Relaxed structures: P63mc BeO(10-10) on F-43m LiAlGe(100)

6 cells of BeO(10-10) on 4 of LiAlGe(100), with [0001] along [011]; the film is strained by +4.3% and −3.6% in the plane and −0.4% along its normal. The learned potential PET-MAD placed the film on the substrate, for up to three pairs of terminations. DFT then relaxed up to 6 Å on each side of the interface, with the rest of the substrate held and the rest of the film rigid, and the same atoms of each slab alone.

The interface (32 Al, 84 Be, 32 Ge, 32 Li and 84 O atoms), relaxed in r2SCAN+rVV10:
264
Lattice="8.4164 0 0 0 8.4164 0 0 0 53.76" pbc="T T F"
Li 8.411 0.02 6.865
Li 8.381 4.221 6.861
Ge 1.83 0.006 8.678
Ge 6.584 0.01 8.688
Ge 1.819 4.219 8.668
Ge 6.577 4.224 8.698
Al 8.41 2.119 8.798
Al 8.412 6.325 8.798
Al 4.207 0.006 10.115
Al 4.212 4.215 10.116
Li 2.172 2.12 10.331
Li 2.174 6.316 10.335
Li 6.251 2.111 10.355
Li 6.25 6.331 10.356
Al 0.008 0.006 10.525
Al 0.002 4.212 10.527
Ge 4.205 2.108 11.771
Ge 4.206 6.317 11.772
Ge 0.001 2.107 11.929
Ge 0.002 6.315 11.926
Li 0 0 13.332
Li 4.208 0 13.332
Al 2.104 2.104 13.332
Al 6.312 2.104 13.332
Li 0 4.208 13.332
Li 4.208 4.208 13.332
Al 2.104 6.312 13.332
Al 6.312 6.312 13.332
Ge 2.104 0 14.82
Ge 6.312 0 14.82
Ge 2.104 4.208 14.82
Ge 6.312 4.208 14.82
Al 0 0 16.308
Al 4.208 0 16.308
Li 2.104 2.104 16.308
Li 6.312 2.104 16.308
Al 0 4.208 16.308
Al 4.208 4.208 16.308
Li 2.104 6.312 16.308
Li 6.312 6.312 16.308
Ge 0 2.104 17.795
Ge 4.208 2.104 17.795
Ge 0 6.312 17.795
Ge 4.208 6.312 17.795
Li 0 0 19.283
Li 4.208 0 19.283
Al 2.104 2.104 19.283
Al 6.312 2.104 19.283
Li 0 4.208 19.283
Li 4.208 4.208 19.283
Al 2.104 6.312 19.283
Al 6.312 6.312 19.283
Ge 2.104 0 20.771
Ge 6.312 0 20.771
Ge 2.104 4.208 20.771
Ge 6.312 4.208 20.771
Al 0 0 22.259
Al 4.208 0 22.259
Li 2.104 2.104 22.259
Li 6.312 2.104 22.259
Al 0 4.208 22.259
Al 4.208 4.208 22.259
Li 2.104 6.312 22.259
Li 6.312 6.312 22.259
Ge 0 2.104 23.747
Ge 4.208 2.104 23.747
Ge 0 6.312 23.747
Ge 4.208 6.312 23.747
Li 0 0 25.234
Li 4.208 0 25.234
Al 2.104 2.104 25.234
Al 6.312 2.104 25.234
Li 0 4.208 25.234
Li 4.208 4.208 25.234
Al 2.104 6.312 25.234
Al 6.312 6.312 25.234
Ge 2.105 4.223 26.741
Ge 6.314 4.22 26.702
Ge 6.316 8.402 26.731
Ge 2.106 0.006 26.76
Li 6.311 2.105 28.021
Li 2.113 2.134 28.191
Li 2.095 6.323 28.194
Li 6.311 6.292 28.167
Al 4.241 0.015 28.284
Al 8.393 0.003 28.291
Al 4.244 4.223 28.25
Al 8.385 4.225 28.254
Ge 0.166 2.141 29.777
Ge 4.052 2.146 29.79
Ge 0.08 6.299 29.807
Ge 4.111 6.31 29.79
Li 2.136 8.15 30.426
Al 6.332 2.246 30.502
Li 2.162 4.593 30.505
Al 6.3 6.465 30.794
Be 0.457 2.349 32.213
Be 4.441 2.344 32.231
O 6.133 7.856 32.247
O 6.119 2.35 32.31
Be 0.407 5.218 32.341
Be 4.518 5.219 32.341
O 6.131 5.255 32.296
O 1.936 7.973 32.344
O 1.947 5.143 32.376
Be 4.561 7.925 32.441
O 1.966 2.362 32.476
Be 0.416 7.944 32.474
O 4.069 0.916 33.018
Be 6.65 0.926 33.014
O 8.245 0.923 33.003
Be 2.425 0.964 33.035
O 4.068 3.789 32.989
Be 6.65 3.79 33
O 8.246 3.792 32.958
Be 2.415 6.556 33.016
Be 2.424 3.751 33.061
O 4.037 6.573 33.105
O 8.258 6.575 33.113
Be 6.66 6.561 33.178
O 6.161 0.939 34.596
Be 0.345 0.966 34.606
Be 4.54 0.958 34.608
Be 0.343 3.76 34.575
Be 4.545 3.762 34.584
O 6.165 3.77 34.593
O 1.952 0.94 34.655
O 1.951 3.771 34.663
Be 0.359 6.56 34.669
O 1.955 6.567 34.654
Be 4.523 6.562 34.665
O 6.148 6.568 34.676
O 4.064 2.36 35.344
O 8.258 2.361 35.342
Be 2.432 2.357 35.371
Be 6.644 2.36 35.357
Be 6.648 5.148 35.391
Be 2.434 5.159 35.382
O 4.06 5.154 35.369
O 8.259 5.155 35.366
Be 2.434 7.97 35.382
O 4.059 7.976 35.375
Be 6.649 7.979 35.395
O 8.26 7.975 35.373
Be 0.337 2.359 36.929
O 1.951 2.356 36.947
Be 4.545 2.359 36.929
O 6.159 2.356 36.947
Be 0.337 5.165 36.929
O 1.951 5.161 36.947
Be 4.545 5.165 36.929
O 6.159 5.161 36.947
Be 0.337 7.97 36.929
O 1.951 7.967 36.947
Be 4.545 7.97 36.929
O 6.159 7.967 36.947
Be 2.441 0.956 37.7
O 4.055 0.954 37.683
Be 6.649 0.956 37.7
O 8.263 0.954 37.683
Be 2.441 3.761 37.7
O 4.055 3.759 37.683
Be 6.649 3.761 37.7
O 8.263 3.759 37.683
Be 2.441 6.567 37.7
O 4.055 6.565 37.683
Be 6.649 6.567 37.7
O 8.263 6.565 37.683
Be 0.337 0.956 39.247
Be 4.545 0.956 39.247
Be 0.337 3.762 39.247
Be 4.545 3.762 39.247
Be 0.337 6.567 39.247
Be 4.545 6.567 39.247
O 1.951 0.953 39.265
O 6.159 0.953 39.265
O 1.951 3.759 39.265
O 6.159 3.759 39.265
O 1.951 6.564 39.265
O 6.159 6.564 39.265
Be 2.441 2.359 40.018
O 4.055 2.357 40.001
Be 6.649 2.359 40.018
O 8.263 2.357 40.001
Be 2.441 5.164 40.018
O 4.055 5.162 40.001
Be 6.649 5.164 40.018
O 8.263 5.162 40.001
Be 2.441 7.97 40.018
O 4.055 7.968 40.001
Be 6.649 7.97 40.018
O 8.263 7.968 40.001
Be 0.337 2.359 41.566
O 1.951 2.356 41.584
Be 4.545 2.359 41.566
O 6.159 2.356 41.584
Be 0.337 5.165 41.566
O 1.951 5.161 41.584
Be 4.545 5.165 41.566
O 6.159 5.161 41.584
Be 0.337 7.97 41.566
O 1.951 7.967 41.584
Be 4.545 7.97 41.566
O 6.159 7.967 41.584
Be 2.441 0.956 42.337
O 4.055 0.954 42.32
Be 6.649 0.956 42.337
O 8.263 0.954 42.32
Be 2.441 3.761 42.337
O 4.055 3.759 42.32
Be 6.649 3.761 42.337
O 8.263 3.759 42.32
Be 2.441 6.567 42.337
O 4.055 6.565 42.32
Be 6.649 6.567 42.337
O 8.263 6.565 42.32
Be 0.324 0.956 43.892
O 1.946 0.954 43.901
Be 4.533 0.956 43.892
O 6.155 0.954 43.901
Be 0.324 3.761 43.892
O 1.946 3.76 43.901
Be 4.533 3.761 43.892
O 6.155 3.76 43.901
Be 0.324 6.566 43.892
O 1.946 6.565 43.901
Be 4.533 6.566 43.892
O 6.155 6.565 43.901
Be 2.448 2.358 44.605
O 4.051 2.358 44.62
Be 6.656 2.358 44.605
O 8.259 2.358 44.62
Be 2.448 5.163 44.605
O 4.051 5.164 44.62
Be 6.656 5.163 44.605
O 8.259 5.164 44.62
Be 2.448 7.969 44.605
O 4.051 7.969 44.62
Be 6.656 7.969 44.605
O 8.259 7.969 44.62
O 1.947 2.359 46.228
O 6.155 2.359 46.228
O 1.947 5.164 46.228
O 6.155 5.164 46.228
O 1.947 7.97 46.228
O 6.155 7.97 46.228
Be 0.319 2.358 46.284
Be 4.527 2.358 46.284
Be 0.319 5.164 46.284
Be 4.527 5.164 46.284
Be 0.319 7.969 46.284
Be 4.527 7.969 46.284
Be 2.555 0.956 46.687
Be 6.763 0.956 46.687
Be 2.555 3.762 46.687
Be 6.763 3.762 46.687
Be 2.555 6.567 46.687
Be 6.763 6.567 46.687
O 4.037 0.955 46.904
O 8.245 0.955 46.904
O 4.037 3.761 46.904
O 8.245 3.761 46.904
O 4.037 6.566 46.904
O 8.245 6.566 46.904

The strained slab of P63mc BeO(10-10) alone (84 Be and 84 O atoms), relaxed in r2SCAN+rVV10:
168
Lattice="8.4164 0 0 0 8.4164 0 0 0 28" pbc="T T F"
O 1.948 2.388 6.719
O 6.157 2.388 6.719
O 1.948 5.194 6.718
O 6.157 5.194 6.719
O 1.948 7.999 6.718
O 6.156 7.999 6.718
Be 0.469 2.389 6.928
Be 4.677 2.389 6.928
Be 0.469 5.194 6.928
Be 4.678 5.194 6.928
Be 0.469 8 6.928
Be 4.677 8 6.928
Be 2.439 0.985 7.33
Be 6.647 0.986 7.33
Be 2.439 3.791 7.33
Be 6.647 3.791 7.33
Be 2.439 6.597 7.33
Be 6.648 6.597 7.33
O 4.068 0.986 7.394
O 8.277 0.986 7.394
O 4.069 3.791 7.394
O 8.277 3.791 7.394
O 4.069 6.597 7.394
O 8.277 6.596 7.394
Be 0.358 0.986 9.019
O 1.962 0.986 9.007
Be 4.566 0.986 9.02
O 6.17 0.985 9.007
Be 0.358 3.791 9.02
O 1.962 3.791 9.007
Be 4.566 3.791 9.02
O 6.17 3.791 9.007
Be 0.358 6.597 9.02
O 1.962 6.596 9.006
Be 4.566 6.597 9.02
O 6.17 6.596 9.006
Be 2.441 2.388 9.735
O 4.067 2.389 9.728
Be 6.65 2.388 9.735
O 8.276 2.389 9.728
Be 2.441 5.194 9.735
O 4.067 5.194 9.728
Be 6.649 5.194 9.735
O 8.275 5.194 9.728
Be 2.441 7.999 9.735
O 4.067 8 9.728
Be 6.649 7.999 9.735
O 8.276 8 9.728
Be 0.35 2.39 11.296
O 1.965 2.387 11.314
Be 4.559 2.39 11.296
O 6.173 2.387 11.314
Be 0.35 5.196 11.296
O 1.965 5.192 11.314
Be 4.559 5.196 11.296
O 6.173 5.192 11.314
Be 0.35 8.001 11.296
O 1.965 7.998 11.314
Be 4.559 8.001 11.296
O 6.173 7.998 11.314
O 4.068 0.985 12.05
O 8.277 0.985 12.05
O 4.068 3.791 12.05
O 8.277 3.791 12.05
O 4.068 6.596 12.05
O 8.277 6.596 12.05
Be 2.455 0.987 12.067
Be 6.663 0.987 12.067
Be 2.455 3.793 12.067
Be 6.663 3.793 12.067
Be 2.455 6.598 12.067
Be 6.663 6.598 12.067
Be 0.35 0.988 13.614
O 1.965 0.984 13.632
Be 4.559 0.988 13.614
O 6.173 0.984 13.632
Be 0.35 3.793 13.614
O 1.965 3.79 13.632
Be 4.559 3.793 13.614
O 6.173 3.79 13.632
Be 0.35 6.598 13.614
O 1.965 6.595 13.632
Be 4.559 6.598 13.614
O 6.173 6.595 13.632
Be 2.455 2.39 14.385
O 4.068 2.388 14.368
Be 6.663 2.39 14.385
O 8.277 2.388 14.368
Be 2.455 5.195 14.385
O 4.068 5.193 14.368
Be 6.663 5.195 14.385
O 8.277 5.193 14.368
Be 2.455 8.001 14.385
O 4.068 7.999 14.368
Be 6.663 8.001 14.385
O 8.277 7.999 14.368
Be 0.35 2.39 15.933
Be 4.559 2.39 15.933
Be 0.35 5.196 15.933
Be 4.559 5.196 15.933
Be 0.35 8.001 15.933
Be 4.559 8.001 15.933
O 1.965 2.387 15.95
O 6.173 2.387 15.95
O 1.965 5.192 15.95
O 6.173 5.192 15.95
O 1.965 7.998 15.95
O 6.173 7.998 15.95
Be 2.455 0.987 16.704
O 4.068 0.985 16.687
Be 6.663 0.987 16.704
O 8.277 0.985 16.687
Be 2.455 3.793 16.704
O 4.068 3.791 16.687
Be 6.663 3.793 16.704
O 8.277 3.791 16.687
Be 2.455 6.598 16.704
O 4.068 6.596 16.687
Be 6.663 6.598 16.704
O 8.277 6.596 16.687
Be 0.338 0.987 18.259
O 1.96 0.985 18.268
Be 4.546 0.987 18.259
O 6.168 0.985 18.268
Be 0.338 3.792 18.259
O 1.96 3.791 18.268
Be 4.546 3.792 18.259
O 6.168 3.791 18.268
Be 0.338 6.598 18.259
O 1.96 6.596 18.268
Be 4.546 6.598 18.259
O 6.168 6.596 18.268
Be 2.461 2.389 18.973
O 4.065 2.39 18.987
Be 6.67 2.389 18.973
O 8.273 2.39 18.987
Be 2.461 5.194 18.973
O 4.065 5.195 18.987
Be 6.67 5.194 18.973
O 8.273 5.195 18.987
Be 2.461 8 18.973
O 4.065 8.001 18.987
Be 6.67 8 18.973
O 8.273 8.001 18.987
O 1.961 2.39 20.595
O 6.169 2.39 20.595
O 1.961 5.196 20.595
O 6.169 5.196 20.595
O 1.961 8.001 20.595
O 6.169 8.001 20.595
Be 0.332 2.389 20.651
Be 4.54 2.389 20.651
Be 0.332 5.195 20.651
Be 4.54 5.195 20.651
Be 0.332 8 20.651
Be 4.54 8 20.651
Be 2.569 0.987 21.054
Be 6.777 0.987 21.054
Be 2.569 3.793 21.054
Be 6.777 3.793 21.054
Be 2.569 6.598 21.054
Be 6.777 6.598 21.054
O 4.05 0.986 21.271
O 8.258 0.986 21.271
O 4.05 3.792 21.271
O 8.258 3.792 21.271
O 4.05 6.597 21.271
O 8.258 6.597 21.271
